Relaxed crystal structures

Lu2MnTiO6 (P21/c), relaxed in r2SCAN+U:
{"group": "P2_1/c", "cell": {"a": 5.25, "b": 5.606, "c": 9.301, "beta": 123.56}, "sites": [["Lu", "4e", 0.2209, 0.0689, 0.745], ["Mn", "2a", 0, 0, 0], ["Ti", "2d", 0.5, 0, 0.5], ["O", "4e", 0.1386, 0.1815, 0.4391], ["O", "4e", 0.2468, 0.7064, 0.4225], ["O", "4e", 0.4002, 0.061, 0.2647]]}

CuTi2O2(PO4)2 (P21/c), relaxed in r2SCANh:
{"group": "P2_1/c", "cell": {"a": 7.058, "b": 7.802, "c": 7.272, "beta": 119.19}, "sites": [["Cu", "2a", 0, 0, 0], ["Ti", "4e", 0.2626, 0.2185, 0.4642], ["P", "4e", 0.25, 0.5986, 0.2522], ["O", "4e", 0.0565, 0.7138, 0.1238], ["O", "4e", 0.1859, 0.0278, 0.877], ["O", "4e", 0.225, 0.148, 0.223], ["O", "4e", 0.3095, 0.009, 0.6127], ["O", "4e", 0.4418, 0.7083, 0.4017]]}

Li4Fe3Ti3Sn2O16 (Cm), relaxed in r2SCAN+U:
{"group": "Cm", "cell": {"a": 10.339, "b": 5.948, "c": 9.691, "beta": 90.68}, "sites": [["Li", "2a", 0, 0, 0], ["Li", "2a", 0.0011, 0, 0.5002], ["Li", "2a", 0.3299, 0, 0.4069], ["Li", "2a", 0.6643, 0, 0.9051], ["Fe", "2a", 0.8301, 0, 0.2211], ["Fe", "4b", 0.4169, 0.245, 0.7214], ["Ti", "2a", 0.1712, 0, 0.7255], ["Ti", "4b", 0.0885, 0.2537, 0.2229], ["Sn", "2a", 0.3412, 0, 0.9987], ["Sn", "2a", 0.6699, 0, 0.501], ["O", "2a", 0.005, 0, 0.8152], ["O", "2a", 0.0125, 0, 0.3153], ["O", "2a", 0.1683, 0, 0.1107], ["O", "2a", 0.3259, 0, 0.614], ["O", "2a", 0.4828, 0, 0.8456], ["O", "2a", 0.5181, 0, 0.3431], ["O", "2a", 0.6517, 0, 0.1118], ["O", "2a", 0.8415, 0, 0.6058], ["O", "4b", 0.0847, 0.2427, 0.6095], ["O", "4b", 0.2334, 0.2714, 0.3518], ["O", "4b", 0.2564, 0.2196, 0.8479], ["O", "4b", 0.4274, 0.2543, 0.1051]]}

Li2NiMn3O8 (R-3m), relaxed in r2SCAN+U:
{"group": "R-3m", "cell": {"a": 5.727, "c": 14.464}, "sites": [["Li", "6c", 0, 0, 0.3815], ["Ni", "3a", 0, 0, 0], ["Mn", "9d", 0.5, 0, 0.5], ["O", "6c", 0, 0, 0.2369], ["O", "18h", 0.1522, 0.8478, 0.095]]}

Li4Co3Ti3Nb2O16 (Cm), relaxed in r2SCAN+U:
{"group": "Cm", "cell": {"a": 10.333, "b": 5.92, "c": 9.702, "beta": 90.43}, "sites": [["Li", "2a", 0, 0, 0], ["Li", "2a", 0.0038, 0, 0.5085], ["Li", "2a", 0.3327, 0, 0.4213], ["Li", "2a", 0.6666, 0, 0.9179], ["Co", "2a", 0.8321, 0, 0.2236], ["Co", "4b", 0.4146, 0.2463, 0.7222], ["Ti", "2a", 0.1771, 0, 0.7451], ["Ti", "4b", 0.0947, 0.2509, 0.2327], ["Nb", "2a", 0.3527, 0, 0.0001], ["Nb", "2a", 0.6685, 0, 0.5126], ["O", "2a", 0.008, 0, 0.3204], ["O", "2a", 0.0066, 0, 0.814], ["O", "2a", 0.1654, 0, 0.1165], ["O", "2a", 0.32, 0, 0.6212], ["O", "2a", 0.4826, 0, 0.8672], ["O", "2a", 0.5208, 0, 0.3483], ["O", "2a", 0.6546, 0, 0.1201], ["O", "2a", 0.834, 0, 0.591], ["O", "4b", 0.0906, 0.2526, 0.603], ["O", "4b", 0.2345, 0.2704, 0.3526], ["O", "4b", 0.2512, 0.2165, 0.8647], ["O", "4b", 0.4207, 0.2472, 0.1072]]}
